Relaxed crystal structures

TbScGe (I4/mmm), relaxed in r2SCAN:
{"group": "I4/mmm", "cell": {"a": 4.238, "c": 15.565}, "sites": [["Tb", "4e", 0, 0, 0.1776], ["Sc", "4c", 0, 0.5, 0], ["Ge", "4e", 0, 0, 0.373]]}
